Relaxed structures from a DFT study of the etch step (*Si)SiCl3 + HF(g) → *SiH + SiCl3F(g) (HF breaking the last Si-Si back bond) on Si(111), with one H on each top Si atom

They can include metastable forms and reference structures, such as a clean host or a free molecule. Learned potentials proposed many of the starting structures, and made any amorphous part.

A slab (Cl3FH18Si55), relaxed in r2SCAN+rVV10 with the first 27 atoms held:
77
Lattice="11.531 0 0 -5.7655 9.9861 0 0 0 27.5" pbc="T T F"
H 1.922 1.11 6
H 5.765 1.11 6
H 9.609 1.11 6
H 0 4.438 6
H 3.844 4.438 6
H 7.687 4.438 6
H -1.922 7.767 6
H 1.922 7.767 6
H 5.766 7.767 6
Si 1.922 1.11 7.496
Si 5.765 1.11 7.496
Si 9.609 1.11 7.496
Si 0 4.438 7.496
Si 3.844 4.438 7.496
Si 7.687 4.438 7.496
Si -1.922 7.767 7.496
Si 1.922 7.767 7.496
Si 5.766 7.767 7.496
Si 0 0 8.28
Si 3.844 0 8.28
Si 7.687 0 8.28
Si -1.922 3.329 8.28
Si 1.922 3.329 8.28
Si 5.766 3.329 8.28
Si -3.844 6.657 8.28
Si 0 6.657 8.28
Si 3.844 6.657 8.28
Si 3.847 0.006 10.625
Si 7.69 0 10.628
Si 1.923 3.33 10.636
Si 5.766 3.329 10.636
Si 9.609 3.326 10.628
Si 0.004 6.654 10.626
Si 3.841 6.655 10.636
Si 7.682 6.656 10.625
Si 5.765 9.985 10.625
Si 0.001 2.215 11.413
Si 3.845 2.222 11.432
Si 7.688 2.218 11.423
Si -1.924 5.549 11.395
Si 1.922 5.546 11.438
Si 5.763 5.547 11.43
Si -3.838 8.877 11.394
Si 0 8.874 11.396
Si 3.846 8.876 11.419
Si -1.926 5.555 13.734
Si -3.828 8.874 13.732
Si -0.003 8.868 13.736
Si 0 2.213 13.761
Si 3.848 2.203 13.795
Si 7.689 2.216 13.777
Si 1.903 5.558 13.805
Si 5.78 5.558 13.794
Si 3.846 8.875 13.771
Si 1.915 1.091 14.526
Si 5.778 1.083 14.529
Si 9.613 1.106 14.533
Si -0.032 4.429 14.519
Si 3.843 4.44 14.534
Si 7.708 4.438 14.532
Si -1.917 7.765 14.518
Si 1.914 7.788 14.54
Si 5.786 7.79 14.524
H 1.904 1.037 16.018
H 5.788 1.01 16.018
H 9.621 1.108 16.028
H -0.126 4.413 16.003
H 7.764 4.465 16.022
H -1.922 7.766 16.011
H 1.875 7.845 16.026
H 5.849 7.837 16.012
Si 3.862 4.467 16.876
Cl 3.929 6.361 17.643
Cl 5.425 3.422 17.676
Cl 2.143 3.619 17.673
F 0.39 6.355 17.713
H 0.898 5.581 17.795

A slab (Cl3FH18Si55), relaxed in r2SCAN+rVV10 with the first 27 atoms held:
77
Lattice="11.531 0 0 -5.7655 9.9861 0 0 0 27.5" pbc="T T F"
H 1.922 1.11 6
H 5.765 1.11 6
H 9.609 1.11 6
H 0 4.438 6
H 3.844 4.438 6
H 7.687 4.438 6
H -1.922 7.767 6
H 1.922 7.767 6
H 5.766 7.767 6
Si 1.922 1.11 7.496
Si 5.765 1.11 7.496
Si 9.609 1.11 7.496
Si 0 4.438 7.496
Si 3.844 4.438 7.496
Si 7.687 4.438 7.496
Si -1.922 7.767 7.496
Si 1.922 7.767 7.496
Si 5.766 7.767 7.496
Si 0 0 8.28
Si 3.844 0 8.28
Si 7.687 0 8.28
Si -1.922 3.329 8.28
Si 1.922 3.329 8.28
Si 5.766 3.329 8.28
Si -3.844 6.657 8.28
Si 0 6.657 8.28
Si 3.844 6.657 8.28
Si 3.843 0.007 10.624
Si 7.691 0.003 10.63
Si 11.526 0.001 10.63
Si 1.925 3.325 10.632
Si 5.767 3.329 10.636
Si 9.609 3.324 10.628
Si 0.004 6.654 10.623
Si 3.845 6.658 10.636
Si 7.682 6.655 10.624
Si 0.002 2.219 11.419
Si 3.847 2.221 11.434
Si 7.688 2.219 11.43
Si -1.922 5.549 11.391
Si 1.925 5.542 11.419
Si 5.765 5.546 11.433
Si -3.842 8.876 11.393
Si -0.001 8.876 11.391
Si 3.842 8.876 11.433
Si -1.923 5.554 13.728
Si -3.838 8.876 13.731
Si -0.014 8.88 13.73
Si 0.002 2.217 13.77
Si 3.848 2.205 13.798
Si 7.692 2.218 13.786
Si 1.911 5.537 13.776
Si 5.779 5.555 13.795
Si 3.85 8.884 13.795
Si 1.917 1.091 14.531
Si 5.777 1.09 14.542
Si -0.024 4.44 14.523
Si 3.847 4.439 14.544
Si 7.712 4.442 14.533
Si -1.924 7.764 14.506
Si 1.901 7.769 14.488
Si 5.786 7.782 14.536
Si 9.617 1.119 14.553
H 1.905 1.019 16.02
H 5.778 1.011 16.029
H 9.643 1.138 16.043
H -0.083 4.475 16.012
H 7.781 4.479 16.022
H 1.803 7.726 15.985
H -1.921 7.765 16
H 5.853 7.824 16.025
Si 3.84 4.451 16.887
H 2.173 8.89 17.101
Cl 2.188 3.511 17.648
Cl 5.483 3.5 17.646
Cl 3.846 6.359 17.645
F 2.318 9.652 17.614

A slab (Cl3FH18Si55), relaxed in r2SCAN+rVV10 with the first 27 atoms held:
77
Lattice="11.531 0 0 -5.7655 9.9861 0 0 0 27.5" pbc="T T F"
H 1.922 1.11 6
H 5.765 1.11 6
H 9.609 1.11 6
H 0 4.438 6
H 3.844 4.438 6
H 7.687 4.438 6
H -1.922 7.767 6
H 1.922 7.767 6
H 5.766 7.767 6
Si 1.922 1.11 7.496
Si 5.765 1.11 7.496
Si 9.609 1.11 7.496
Si 0 4.438 7.496
Si 3.844 4.438 7.496
Si 7.687 4.438 7.496
Si -1.922 7.767 7.496
Si 1.922 7.767 7.496
Si 5.766 7.767 7.496
Si 0 0 8.28
Si 3.844 0 8.28
Si 7.687 0 8.28
Si -1.922 3.329 8.28
Si 1.922 3.329 8.28
Si 5.766 3.329 8.28
Si -3.844 6.657 8.28
Si 0 6.657 8.28
Si 3.844 6.657 8.28
Si 3.847 0.007 10.627
Si -1.922 3.328 10.625
Si 1.924 3.329 10.635
Si 5.764 3.33 10.635
Si 0.003 6.654 10.629
Si 3.842 6.656 10.636
Si 7.682 6.656 10.628
Si 1.924 9.985 10.626
Si 5.764 9.985 10.625
Si 0 2.217 11.407
Si 3.845 2.223 11.437
Si 7.69 2.218 11.408
Si -1.924 5.549 11.404
Si 1.924 5.545 11.436
Si 5.762 5.546 11.435
Si -3.838 8.879 11.396
Si 0 8.875 11.401
Si 3.844 8.876 11.419
Si -1.926 5.551 13.748
Si -3.833 8.88 13.736
Si 0 8.872 13.743
Si -0.006 2.213 13.752
Si 3.848 2.207 13.803
Si 7.696 2.213 13.755
Si 1.906 5.555 13.801
Si 5.777 5.556 13.8
Si 3.843 8.878 13.77
Si 1.908 1.1 14.527
Si 5.788 1.093 14.526
Si 9.612 1.108 14.535
Si -0.023 4.425 14.524
Si 7.703 4.426 14.529
Si -1.92 7.768 14.516
Si 1.917 7.784 14.539
Si 5.781 7.792 14.519
Si 3.842 4.442 14.554
H 1.867 1.065 16.019
H 5.837 1.053 16.015
H 9.613 1.117 16.028
H -0.085 4.398 16.013
H 7.744 4.408 16.022
H -1.924 7.771 16.011
H 1.89 7.832 16.027
H 5.835 7.853 16.005
Si 3.815 4.441 16.918
Cl 3.952 2.569 17.724
Cl 2.14 5.315 17.702
Cl 5.399 5.512 17.726
F 3.911 8.383 17.749
H 4.31 7.55 17.853
